Relaxed structures from a DFT study of CHCHCHCC adsorbed on Cu(111)

They can include metastable forms and reference structures, such as a clean host or a free molecule. Learned potentials proposed many of the starting structures, and made any amorphous part.

A slab (C5Cu64H3), relaxed in rev-vdW-DF2 with the first 32 atoms held:
72
Lattice="10.2041 0 0 -5.102 8.837 0 0 0 22.5" pbc="T T F"
Cu 1.276 0.736 6
Cu 3.826 0.736 6
Cu 6.378 0.736 6
Cu 8.929 0.736 6
Cu 0 2.946 6
Cu 2.551 2.946 6
Cu 5.102 2.946 6
Cu 7.653 2.946 6
Cu -1.276 5.155 6
Cu 1.275 5.155 6
Cu 3.826 5.155 6
Cu 6.378 5.155 6
Cu -2.551 7.364 6
Cu 0 7.364 6
Cu 2.551 7.364 6
Cu 5.102 7.364 6
Cu 0 0 8.083
Cu 2.551 0 8.083
Cu 5.102 0 8.083
Cu 7.653 0 8.083
Cu -1.276 2.209 8.083
Cu 1.275 2.209 8.083
Cu 3.826 2.209 8.083
Cu 6.378 2.209 8.083
Cu -2.551 4.418 8.083
Cu 0 4.418 8.083
Cu 2.551 4.418 8.083
Cu 5.102 4.418 8.083
Cu -3.827 6.628 8.083
Cu -1.276 6.628 8.083
Cu 1.276 6.628 8.083
Cu 3.826 6.628 8.083
Cu 2.525 1.493 10.131
Cu 5.078 1.491 10.132
Cu 7.637 1.492 10.147
Cu 3.798 3.718 10.149
Cu -2.576 5.913 10.141
Cu -0.023 5.911 10.144
Cu 2.529 5.91 10.146
Cu 5.072 5.912 10.143
Cu -1.303 8.126 10.145
Cu -0.035 1.492 10.151
Cu -1.303 3.7 10.162
Cu 1.222 3.687 10.177
Cu 6.377 3.687 10.172
Cu -3.883 8.108 10.18
Cu 1.279 8.104 10.182
Cu 3.798 8.11 10.166
Cu 8.897 0.686 12.173
Cu 1.281 0.775 12.169
Cu 3.792 0.775 12.216
Cu 6.308 0.771 12.174
Cu 2.519 2.974 12.198
Cu 5.063 2.975 12.197
Cu 3.792 5.146 12.205
Cu -1.309 5.245 12.197
Cu 1.221 5.188 12.18
Cu 6.362 5.191 12.183
Cu -2.584 7.407 12.215
Cu -0.036 7.407 12.215
Cu -0.016 3.018 12.313
Cu 7.593 3.013 12.307
Cu 2.496 7.364 12.335
Cu 5.085 7.373 12.328
C 8.881 2.205 13.557
C 3.803 6.907 13.829
H 3.801 5.825 14.107
C 8.892 1.154 14.301
C 3.8 7.635 15.041
C 8.899 0.182 15.269
H 3.799 7.035 15.96
H 8.897 0.524 16.309

A slab (C5Cu64H3), relaxed in rev-vdW-DF2 with the first 32 atoms held:
72
Lattice="10.2041 0 0 -5.102 8.837 0 0 0 22.5" pbc="T T F"
Cu 1.276 0.736 6
Cu 3.826 0.736 6
Cu 6.378 0.736 6
Cu 8.929 0.736 6
Cu 0 2.946 6
Cu 2.551 2.946 6
Cu 5.102 2.946 6
Cu 7.653 2.946 6
Cu -1.276 5.155 6
Cu 1.275 5.155 6
Cu 3.826 5.155 6
Cu 6.378 5.155 6
Cu -2.551 7.364 6
Cu 0 7.364 6
Cu 2.551 7.364 6
Cu 5.102 7.364 6
Cu 0 0 8.083
Cu 2.551 0 8.083
Cu 5.102 0 8.083
Cu 7.653 0 8.083
Cu -1.276 2.209 8.083
Cu 1.275 2.209 8.083
Cu 3.826 2.209 8.083
Cu 6.378 2.209 8.083
Cu -2.551 4.418 8.083
Cu 0 4.418 8.083
Cu 2.551 4.418 8.083
Cu 5.102 4.418 8.083
Cu -3.827 6.628 8.083
Cu -1.276 6.628 8.083
Cu 1.276 6.628 8.083
Cu 3.826 6.628 8.083
Cu -1.306 3.698 10.141
Cu 1.249 3.69 10.141
Cu 3.805 3.698 10.137
Cu 6.346 3.702 10.135
Cu 2.531 5.904 10.146
Cu 3.807 8.121 10.14
Cu -0.022 1.475 10.152
Cu 2.527 1.474 10.187
Cu 5.051 1.489 10.162
Cu 7.643 1.481 10.163
Cu -2.582 5.927 10.171
Cu -0.032 5.913 10.155
Cu 5.072 5.928 10.172
Cu -3.839 8.111 10.179
Cu -1.307 8.123 10.153
Cu 1.241 8.118 10.158
Cu 1.274 0.821 12.227
Cu 6.339 0.785 12.182
Cu -0.041 2.992 12.184
Cu 2.534 2.989 12.194
Cu 5.063 2.976 12.206
Cu 7.596 2.983 12.204
Cu -1.317 5.139 12.205
Cu 1.247 5.157 12.204
Cu 3.787 5.16 12.21
Cu 6.339 5.174 12.202
Cu -0.015 7.356 12.216
Cu 2.495 7.353 12.179
Cu 3.82 0.758 12.337
Cu 8.826 0.777 12.28
Cu 5.038 7.341 12.264
Cu -2.526 7.357 12.317
C 10.078 0.086 13.551
C -1.344 8.147 13.796
H -0.328 7.736 14.05
C 0.853 0.063 14.37
C -1.949 8.407 15.048
C -3.271 8.772 15.325
H -1.32 8.275 15.937
H 1.541 0.084 16.369

A slab (C5Cu64H3), relaxed in rev-vdW-DF2 with the first 32 atoms held:
72
Lattice="10.2041 0 0 -5.102 8.837 0 0 0 22.5" pbc="T T F"
Cu 1.276 0.736 6
Cu 3.826 0.736 6
Cu 6.378 0.736 6
Cu 8.929 0.736 6
Cu 0 2.946 6
Cu 2.551 2.946 6
Cu 5.102 2.946 6
Cu 7.653 2.946 6
Cu -1.276 5.155 6
Cu 1.275 5.155 6
Cu 3.826 5.155 6
Cu 6.378 5.155 6
Cu -2.551 7.364 6
Cu 0 7.364 6
Cu 2.551 7.364 6
Cu 5.102 7.364 6
Cu 0 0 8.083
Cu 2.551 0 8.083
Cu 5.102 0 8.083
Cu 7.653 0 8.083
Cu -1.276 2.209 8.083
Cu 1.275 2.209 8.083
Cu 3.826 2.209 8.083
Cu 6.378 2.209 8.083
Cu -2.551 4.418 8.083
Cu 0 4.418 8.083
Cu 2.551 4.418 8.083
Cu 5.102 4.418 8.083
Cu -3.827 6.628 8.083
Cu -1.276 6.628 8.083
Cu 1.276 6.628 8.083
Cu 3.826 6.628 8.083
Cu 7.625 1.492 10.141
Cu 1.249 3.689 10.14
Cu 6.346 3.7 10.135
Cu 2.531 5.903 10.146
Cu 5.079 5.903 10.137
Cu 3.807 8.12 10.141
Cu -0.012 1.491 10.152
Cu 2.537 1.479 10.178
Cu 5.057 1.483 10.171
Cu -1.286 3.687 10.163
Cu 3.781 3.691 10.172
Cu -2.589 5.928 10.162
Cu -0.032 5.912 10.158
Cu -3.838 8.121 10.187
Cu -1.309 8.117 10.152
Cu 1.242 8.118 10.154
Cu 1.204 0.696 12.229
Cu 8.871 0.75 12.185
Cu 6.373 0.781 12.205
Cu 5.068 2.97 12.202
Cu 7.594 2.977 12.204
Cu -1.335 5.164 12.182
Cu 1.26 5.209 12.179
Cu 3.804 5.188 12.21
Cu 6.334 5.174 12.206
Cu 0.002 7.382 12.214
Cu 2.537 7.388 12.204
Cu 5.058 7.358 12.195
Cu 3.848 0.719 12.315
Cu -0.085 3.014 12.281
Cu 2.541 3.014 12.263
Cu -2.571 7.361 12.339
C 1.141 2.277 13.55
C -1.344 8.138 13.796
H -0.482 7.46 14.048
C 1.659 1.448 14.372
C -1.86 8.543 15.049
C 2.269 0.674 15.327
H -1.424 8.071 15.939
H 2.008 0.862 16.373

A slab (C5Cu64H3), relaxed in rev-vdW-DF2 with the first 32 atoms held:
72
Lattice="10.2041 0 0 -5.102 8.837 0 0 0 22.5" pbc="T T F"
Cu 1.276 0.736 6
Cu 3.826 0.736 6
Cu 6.378 0.736 6
Cu 8.929 0.736 6
Cu 0 2.946 6
Cu 2.551 2.946 6
Cu 5.102 2.946 6
Cu 7.653 2.946 6
Cu -1.276 5.155 6
Cu 1.275 5.155 6
Cu 3.826 5.155 6
Cu 6.378 5.155 6
Cu -2.551 7.364 6
Cu 0 7.364 6
Cu 2.551 7.364 6
Cu 5.102 7.364 6
Cu 0 0 8.083
Cu 2.551 0 8.083
Cu 5.102 0 8.083
Cu 7.653 0 8.083
Cu -1.276 2.209 8.083
Cu 1.275 2.209 8.083
Cu 3.826 2.209 8.083
Cu 6.378 2.209 8.083
Cu -2.551 4.418 8.083
Cu 0 4.418 8.083
Cu 2.551 4.418 8.083
Cu 5.102 4.418 8.083
Cu -3.827 6.628 8.083
Cu -1.276 6.628 8.083
Cu 1.276 6.628 8.083
Cu 3.826 6.628 8.083
Cu -0.029 1.488 10.144
Cu 5.07 1.491 10.146
Cu 7.621 1.489 10.142
Cu -1.297 3.706 10.145
Cu 2.526 5.905 10.145
Cu -3.844 8.116 10.149
Cu 1.233 8.109 10.121
Cu 3.797 8.114 10.14
Cu 2.526 1.516 10.182
Cu 1.279 3.689 10.18
Cu 3.807 3.703 10.154
Cu 6.344 3.707 10.161
Cu -2.581 5.905 10.154
Cu -0.055 5.89 10.17
Cu 5.085 5.9 10.163
Cu -1.331 8.105 10.167
Cu 3.782 0.71 12.2
Cu 6.354 0.728 12.199
Cu 1.237 0.78 12.203
Cu 8.899 0.76 12.218
Cu 5.127 2.888 12.214
Cu 7.65 2.914 12.18
Cu -0.011 2.953 12.204
Cu 1.198 5.194 12.2
Cu 6.365 5.197 12.245
Cu 3.754 5.274 12.223
Cu -0.028 7.394 12.176
Cu 2.493 7.41 12.197
Cu 5.037 7.441 12.183
Cu -1.339 5.101 12.307
Cu -2.661 7.396 12.304
Cu 2.546 2.979 12.364
C 3.867 3.753 13.56
C -2.713 5.784 13.814
H -1.794 6.365 14.056
C 4.83 4.248 14.252
C 6.885 5.397 15.034
C 5.693 4.7 15.234
H -2.794 5.682 15.955
H 5.389 4.49 16.265

A slab (C5Cu64H3), relaxed in rev-vdW-DF2 with the first 32 atoms held:
72
Lattice="10.2041 0 0 -5.102 8.837 0 0 0 22.5" pbc="T T F"
Cu 1.276 0.736 6
Cu 3.826 0.736 6
Cu 6.378 0.736 6
Cu 8.929 0.736 6
Cu 0 2.946 6
Cu 2.551 2.946 6
Cu 5.102 2.946 6
Cu 7.653 2.946 6
Cu -1.276 5.155 6
Cu 1.275 5.155 6
Cu 3.826 5.155 6
Cu 6.378 5.155 6
Cu -2.551 7.364 6
Cu 0 7.364 6
Cu 2.551 7.364 6
Cu 5.102 7.364 6
Cu 0 0 8.083
Cu 2.551 0 8.083
Cu 5.102 0 8.083
Cu 7.653 0 8.083
Cu -1.276 2.209 8.083
Cu 1.275 2.209 8.083
Cu 3.826 2.209 8.083
Cu 6.378 2.209 8.083
Cu -2.551 4.418 8.083
Cu 0 4.418 8.083
Cu 2.551 4.418 8.083
Cu 5.102 4.418 8.083
Cu -3.827 6.628 8.083
Cu -1.276 6.628 8.083
Cu 1.276 6.628 8.083
Cu 3.826 6.628 8.083
Cu -1.306 3.697 10.141
Cu 1.25 3.697 10.139
Cu -2.576 5.906 10.143
Cu -0.028 5.91 10.141
Cu -0.045 1.486 10.168
Cu 2.539 1.488 10.162
Cu 5.085 1.482 10.151
Cu 7.637 1.475 10.161
Cu 3.807 3.685 10.162
Cu 6.33 3.69 10.16
Cu 2.517 5.923 10.168
Cu 5.067 5.915 10.158
Cu -3.864 8.119 10.158
Cu -1.306 8.139 10.16
Cu 1.266 8.114 10.161
Cu 3.796 8.118 10.162
Cu 6.409 0.719 12.191
Cu 1.258 0.77 12.194
Cu -0.045 2.973 12.206
Cu 2.467 2.994 12.208
Cu 7.639 2.998 12.174
Cu -1.315 5.178 12.214
Cu 1.229 5.18 12.205
Cu 3.789 5.153 12.194
Cu 6.346 5.178 12.199
Cu -2.586 7.38 12.199
Cu -0.052 7.35 12.174
Cu 5.092 7.37 12.22
Cu 3.761 0.753 12.308
Cu 8.939 0.751 12.331
Cu 5.054 2.994 12.307
Cu 2.543 7.347 12.331
C 5.102 1.473 13.57
C 3.579 8.243 13.835
H 4.514 7.703 14.123
C 6.01 0.95 14.318
C 2.947 8.606 15.048
C 6.852 0.462 15.283
H 3.468 8.303 15.966
H 6.561 0.629 16.325
